Relaxed surfaces of Y2ScN3 (P-3m1)

Miller indices refer to the conventional cell with roughly a = 3.4 Å, c = 8.3 Å. A slab's termination, or an adsorbate's site, needn't be the most stable one. Unless it was free, the lattice is the bulk crystal's, which may come from another functional.

A (10-12) slab (15 N, 5 Sc and 10 Y atoms), relaxed in r2SCAN:
30
Lattice="3.3728 0 0 0 10.1136 0 0 0 24.9563" pbc="T T F"
Y 1.686 1.636 7.671
N 0 3.384 7.735
Y 1.686 5.12 7.732
N 0 10.003 7.78
N 0 6.816 7.895
Sc 1.686 8.384 7.915
N 1.686 1.691 10.047
Y 0 3.417 10.083
N 1.686 5.135 10.111
Sc 0 6.711 10.101
N 1.686 8.335 10.067
Y 0 10.09 10.082
N 0 6.642 12.435
Y 1.686 1.74 12.502
N 0 3.463 12.521
Sc 1.686 5.052 12.478
Y 1.686 8.364 12.455
N 0 10.109 12.478
N 1.686 4.969 14.845
Y 0 0.015 14.874
N 1.686 1.769 14.889
Sc 0 3.393 14.855
Y 0 6.688 14.874
N 1.686 8.413 14.909
Sc 1.686 1.72 17.041
N 0 3.288 17.061
N 0 0.101 17.176
Y 1.686 4.984 17.224
N 0 6.72 17.221
Y 1.686 8.469 17.285

A (10-12) slab (24 N, 8 Sc and 16 Y atoms), relaxed in r2SCAN with the first 16 atoms held:
48
Lattice="3.3728 0 0 0 10.1136 0 0 0 32.1094" pbc="T T F"
Y 1.686 1.726 12.51
N 0 3.45 12.538
N 1.686 4.967 14.803
Y 0 6.691 14.83
Y 0 0.039 14.895
N 1.686 1.763 14.922
Sc 0 3.365 14.863
N 1.686 8.422 14.863
Sc 1.686 1.678 17.247
N 0 3.279 17.187
Y 1.686 5.004 17.215
N 0 6.735 17.247
N 0 0.076 17.306
Y 1.686 8.466 17.279
N 1.686 1.592 19.572
Y 0 3.316 19.599
Y 1.686 1.631 7.673
N 0 3.379 7.74
Y 1.686 5.114 7.734
N 0 10.004 7.782
N 0 6.812 7.895
Sc 1.686 8.378 7.917
N 1.686 1.684 10.055
Y 0 3.409 10.087
N 1.686 5.127 10.111
Sc 0 6.703 10.104
N 1.686 8.334 10.062
Y 0 10.086 10.083
N 0 6.641 12.427
N 0 0 12.492
Sc 1.686 5.038 12.484
Y 1.686 8.37 12.451
Sc 0 0.005 19.625
N 1.686 5.043 19.617
Y 0 6.786 19.658
N 1.686 8.516 19.682
Y 1.686 1.633 22.022
Y 1.686 5.07 22.026
N 0 6.822 22.047
Sc 1.686 8.453 22.006
N 0 10.029 21.999
N 0 3.359 22.054
Sc 0 6.778 24.193
N 1.686 8.344 24.214
N 1.686 5.153 24.327
N 1.686 1.664 24.369
Y 0 3.412 24.436
Y 0 10.042 24.375
